Relaxed structures: Cu4Ni2Sn3Sb3

Biaxial strain was applied to Cu4Ni2Sn3Sb3 in the (11-20) plane. Positive strain is tensile. Indices refer to the conventional cell of the ordered crystal (R32). On the hexagonal axes of the simpler crystal in which Cu and Ni aren't told apart, (11-20) is of the type {10-10}. The atoms and the rest of the lattice relaxed, so that the only stress is the imposed one.

Cu4Ni2Sn3Sb3 (R32), relaxed in HISS (our DFT code):
{"group": "R32", "cell": {"a": 7.037, "c": 15.136}, "sites": [["Cu", "6c", 0, 0, 0.0809], ["Cu", "6c", 0, 0, 0.42], ["Ni", "6c", 0, 0, 0.2489], ["Sb", "9e", 0, 0.6568, 0.5], ["Sn", "9d", 0, 0.3446, 0]]}

Cu4Ni2Sn3Sb3 (R32), relaxed in LDA (CP2K):
{"group": "R32", "cell": {"a": 6.997, "c": 14.89}, "sites": [["Cu", "6c", 0, 0, 0.081], ["Cu", "6c", 0, 0, 0.4186], ["Ni", "6c", 0, 0, 0.2493], ["Sb", "9e", 0, 0.6581, 0.5], ["Sn", "9d", 0, 0.3425, 0]]}

Cu4Ni2Sn3Sb3 (R32), +1% biaxial strain in the (11-20) plane, relaxed in r2SCAN (our DFT code):
{"group": "C2", "cell": {"a": 10.975, "b": 7.008, "c": 6.549, "beta": 118.86}, "sites": [["Cu", "4c", 0.0803, 0.5, 0.4189], ["Cu", "4c", 0.0805, 0.9999, 0.9189], ["Ni", "4c", 0.2489, 0.9999, 0.7512], ["Sb", "2b", 0, 0.1551, 0.5], ["Sb", "4c", 0.1714, 0.6683, 0.8419], ["Sn", "2a", 0, 0.3459, 0], ["Sn", "4c", 0.172, 0.8314, 0.3429]]}

Cu4Ni2Sn3Sb3 (R32), +1% biaxial strain in the (11-20) plane, relaxed in PBEsol (our DFT code):
{"group": "C2", "cell": {"a": 10.894, "b": 6.97, "c": 6.505, "beta": 118.72}, "sites": [["Cu", "4c", 0.0804, 0.5, 0.4188], ["Cu", "4c", 0.0807, 0, 0.9187], ["Ni", "4c", 0.2487, 0, 0.7513], ["Sb", "2b", 0, 0.1552, 0.5], ["Sb", "4c", 0.1714, 0.6685, 0.842], ["Sn", "2a", 0, 0.3455, 0], ["Sn", "4c", 0.1718, 0.8313, 0.3427]]}

Cu4Ni2Sn3Sb3 (R32), +1% biaxial strain in the (11-20) plane, relaxed in HISS (our DFT code):
{"group": "C2", "cell": {"a": 10.987, "b": 6.962, "c": 6.543, "beta": 119.22}, "sites": [["Cu", "4c", 0.0792, 0.5003, 0.4194], ["Cu", "4c", 0.0805, 0.9998, 0.9187], ["Ni", "4c", 0.2488, 0.9998, 0.7512], ["Sb", "2b", 0, 0.1529, 0.5], ["Sb", "4c", 0.1723, 0.668, 0.8432], ["Sn", "2a", 0, 0.3486, 0], ["Sn", "4c", 0.1733, 0.8313, 0.3448]]}

Cu4Ni2Sn3Sb3 (R32), +1% biaxial strain in the (11-20) plane, relaxed in HSE06 (our DFT code):
{"group": "C2", "cell": {"a": 11.025, "b": 6.997, "c": 6.568, "beta": 119.14}, "sites": [["Cu", "4c", 0.0795, 0.5002, 0.4192], ["Cu", "4c", 0.0805, 0.9998, 0.9187], ["Ni", "4c", 0.2487, 0.9999, 0.7513], ["Sb", "2b", 0, 0.1533, 0.5], ["Sb", "4c", 0.1722, 0.6683, 0.843], ["Sn", "2a", 0, 0.3479, 0], ["Sn", "4c", 0.173, 0.8313, 0.3444]]}

Cu4Ni2Sn3Sb3 (R32), +2% biaxial strain in the (11-20) plane, relaxed in r2SCAN (our DFT code):
{"group": "C2", "cell": {"a": 11.084, "b": 6.939, "c": 6.613, "beta": 118.86}, "sites": [["Cu", "4c", 0.0798, 0.4999, 0.4185], ["Cu", "4c", 0.0802, 0.9999, 0.9187], ["Ni", "4c", 0.2488, 0.9999, 0.7512], ["Sb", "2b", 0, 0.152, 0.5], ["Sb", "4c", 0.1719, 0.6655, 0.8419], ["Sn", "2a", 0, 0.3491, 0], ["Sn", "4c", 0.1726, 0.8343, 0.3433]]}

Cu4Ni2Sn3Sb3 (R32), +2% biaxial strain in the (11-20) plane, relaxed in PBEsol (our DFT code):
{"group": "C2", "cell": {"a": 11.002, "b": 6.899, "c": 6.569, "beta": 118.72}, "sites": [["Cu", "4c", 0.0799, 0.4999, 0.4185], ["Cu", "4c", 0.0803, 0.9999, 0.9185], ["Ni", "4c", 0.2487, 0, 0.7514], ["Sb", "2b", 0, 0.1521, 0.5], ["Sb", "4c", 0.1719, 0.6658, 0.8419], ["Sn", "2a", 0, 0.3486, 0], ["Sn", "4c", 0.1724, 0.8341, 0.343]]}

Cu4Ni2Sn3Sb3 (R32), +2% biaxial strain in the (11-20) plane, relaxed in HISS (our DFT code):
{"group": "C2", "cell": {"a": 11.096, "b": 6.881, "c": 6.608, "beta": 119.22}, "sites": [["Cu", "4c", 0.0783, 0.5006, 0.4185], ["Cu", "4c", 0.0801, 0.9994, 0.9183], ["Ni", "4c", 0.2488, 0.9997, 0.7513], ["Sb", "2b", 0, 0.1484, 0.5], ["Sb", "4c", 0.1733, 0.6639, 0.843], ["Sn", "2a", 0, 0.3532, 0], ["Sn", "4c", 0.1743, 0.8356, 0.3451]]}

Cu4Ni2Sn3Sb3 (R32), +2% biaxial strain in the (11-20) plane, relaxed in HSE06 (our DFT code):
{"group": "C2", "cell": {"a": 11.134, "b": 6.917, "c": 6.633, "beta": 119.14}, "sites": [["Cu", "4c", 0.0786, 0.5004, 0.4184], ["Cu", "4c", 0.08, 0.9995, 0.9183], ["Ni", "4c", 0.2487, 0.9998, 0.7514], ["Sb", "2b", 0, 0.1491, 0.5], ["Sb", "4c", 0.1731, 0.6644, 0.8429], ["Sn", "2a", 0, 0.3522, 0], ["Sn", "4c", 0.174, 0.8352, 0.3448]]}

Cu4Ni2Sn3Sb3 (R32), +2% biaxial strain in the (11-20) plane, relaxed in LDA (CP2K):
{"group": "C2", "cell": {"a": 10.933, "b": 6.859, "c": 6.528, "beta": 118.72}, "sites": [["Cu", "4c", 0.0803, 0, 0.9187], ["Cu", "4c", 0.0805, 0.4999, 0.4181], ["Ni", "4c", 0.2492, 0, 0.7509], ["Sb", "2b", 0, 0.1524, 0.5], ["Sb", "4c", 0.1718, 0.666, 0.8419], ["Sn", "2a", 0, 0.3484, 0], ["Sn", "4c", 0.1723, 0.8337, 0.343]]}

Cu4Ni2Sn3Sb3 (R32), +3% biaxial strain in the (11-20) plane, relaxed in r2SCAN (our DFT code):
{"group": "C2", "cell": {"a": 11.193, "b": 6.87, "c": 6.678, "beta": 118.86}, "sites": [["Cu", "4c", 0.0791, 0.4999, 0.4179], ["Cu", "4c", 0.0798, 0.9998, 0.9183], ["Ni", "4c", 0.2488, 0.9998, 0.7513], ["Sb", "2b", 0, 0.1489, 0.5], ["Sb", "4c", 0.1725, 0.6627, 0.8419], ["Sn", "2a", 0, 0.3524, 0], ["Sn", "4c", 0.1732, 0.8372, 0.3436]]}

Cu4Ni2Sn3Sb3 (R32), +3% biaxial strain in the (11-20) plane, relaxed in PBEsol (our DFT code):
{"group": "C2", "cell": {"a": 11.109, "b": 6.828, "c": 6.633, "beta": 118.72}, "sites": [["Cu", "4c", 0.0793, 0.4999, 0.4179], ["Cu", "4c", 0.08, 0.9997, 0.9181], ["Ni", "4c", 0.2486, 0.9999, 0.7516], ["Sb", "2b", 0, 0.1492, 0.5], ["Sb", "4c", 0.1724, 0.663, 0.842], ["Sn", "2a", 0, 0.3518, 0], ["Sn", "4c", 0.173, 0.8369, 0.3433]]}

Cu4Ni2Sn3Sb3 (R32), +3% biaxial strain in the (11-20) plane, relaxed in HISS (our DFT code):
{"group": "C2", "cell": {"a": 11.205, "b": 6.819, "c": 6.672, "beta": 119.22}, "sites": [["Cu", "4c", 0.0775, 0.5007, 0.4175], ["Cu", "4c", 0.0795, 0.9992, 0.9175], ["Ni", "4c", 0.2488, 0.9997, 0.7515], ["Sb", "2b", 0, 0.1453, 0.5], ["Sb", "4c", 0.1741, 0.6611, 0.8427], ["Sn", "2a", 0, 0.3564, 0], ["Sn", "4c", 0.1752, 0.8386, 0.3454]]}

Cu4Ni2Sn3Sb3 (R32), +3% biaxial strain in the (11-20) plane, relaxed in HSE06 (our DFT code):
{"group": "C2", "cell": {"a": 11.243, "b": 6.854, "c": 6.698, "beta": 119.14}, "sites": [["Cu", "4c", 0.0778, 0.5005, 0.4176], ["Cu", "4c", 0.0795, 0.9993, 0.9177], ["Ni", "4c", 0.2487, 0.9997, 0.7515], ["Sb", "2b", 0, 0.1462, 0.5], ["Sb", "4c", 0.1738, 0.6617, 0.8428], ["Sn", "2a", 0, 0.3553, 0], ["Sn", "4c", 0.1748, 0.838, 0.3451]]}

Cu4Ni2Sn3Sb3 (R32), +3% biaxial strain in the (11-20) plane, relaxed in LDA (CP2K):
{"group": "C2", "cell": {"a": 11.04, "b": 6.788, "c": 6.592, "beta": 118.72}, "sites": [["Cu", "4c", 0.0799, 0.9999, 0.9184], ["Cu", "4c", 0.08, 0.4998, 0.4177], ["Ni", "4c", 0.2492, 0, 0.751], ["Sb", "2b", 0, 0.1495, 0.5], ["Sb", "4c", 0.1723, 0.6633, 0.842], ["Sn", "2a", 0, 0.3514, 0], ["Sn", "4c", 0.1729, 0.8364, 0.3433]]}

Cu4Ni2Sn3Sb3 (R32), +3% biaxial strain in the (11-20) plane, other dimensions held, relaxed in r2SCAN (our DFT code):
{"group": "C2", "cell": {"a": 11.193, "b": 7.076, "c": 6.678, "beta": 118.86}, "sites": [["Cu", "4c", 0.0798, 0.4999, 0.4188], ["Cu", "4c", 0.0804, 0, 0.9188], ["Ni", "4c", 0.2487, 0.9999, 0.7513], ["Sb", "2b", 0, 0.1529, 0.5], ["Sb", "4c", 0.1721, 0.6672, 0.8425], ["Sn", "2a", 0, 0.3483, 0], ["Sn", "4c", 0.1728, 0.8325, 0.3439]]}

Cu4Ni2Sn3Sb3 (R32), +3% biaxial strain in the (11-20) plane, other dimensions held, relaxed in PBEsol (our DFT code):
{"group": "C2", "cell": {"a": 11.109, "b": 7.04, "c": 6.633, "beta": 118.72}, "sites": [["Cu", "4c", 0.0799, 0.4998, 0.4189], ["Cu", "4c", 0.0805, 0, 0.9186], ["Ni", "4c", 0.2485, 0.9999, 0.7516], ["Sb", "2b", 0, 0.153, 0.5], ["Sb", "4c", 0.172, 0.6677, 0.8427], ["Sn", "2a", 0, 0.3478, 0], ["Sn", "4c", 0.1725, 0.8321, 0.3437]]}

Cu4Ni2Sn3Sb3 (R32), +3% biaxial strain in the (11-20) plane, other dimensions held, relaxed in HISS (our DFT code):
{"group": "C2", "cell": {"a": 11.205, "b": 7.038, "c": 6.672, "beta": 119.22}, "sites": [["Cu", "4c", 0.0784, 0.5005, 0.419], ["Cu", "4c", 0.0804, 0.9996, 0.9184], ["Ni", "4c", 0.2486, 0.9997, 0.7514], ["Sb", "2b", 0, 0.15, 0.5], ["Sb", "4c", 0.1733, 0.6664, 0.8437], ["Sn", "2a", 0, 0.3517, 0], ["Sn", "4c", 0.1746, 0.8329, 0.3461]]}

Cu4Ni2Sn3Sb3 (R32), +3% biaxial strain in the (11-20) plane, other dimensions held, relaxed in HSE06 (our DFT code):
{"group": "C2", "cell": {"a": 11.243, "b": 7.073, "c": 6.698, "beta": 119.14}, "sites": [["Cu", "4c", 0.0786, 0.5003, 0.419], ["Cu", "4c", 0.0803, 0.9997, 0.9184], ["Ni", "4c", 0.2485, 0.9998, 0.7515], ["Sb", "2b", 0, 0.1507, 0.5], ["Sb", "4c", 0.1731, 0.6669, 0.8436], ["Sn", "2a", 0, 0.3508, 0], ["Sn", "4c", 0.1741, 0.8326, 0.3457]]}

Cu4Ni2Sn3Sb3 (R32), +3% biaxial strain in the (11-20) plane, other dimensions held, relaxed in LDA (CP2K):
{"group": "C2", "cell": {"a": 11.04, "b": 6.997, "c": 6.592, "beta": 118.72}, "sites": [["Cu", "4c", 0.0805, 0.0001, 0.9188], ["Cu", "4c", 0.0805, 0.4998, 0.4185], ["Ni", "4c", 0.2491, 0, 0.751], ["Sb", "2b", 0, 0.1533, 0.5], ["Sb", "4c", 0.172, 0.6678, 0.8426], ["Sn", "2a", 0, 0.3476, 0], ["Sn", "4c", 0.1725, 0.8319, 0.3437]]}
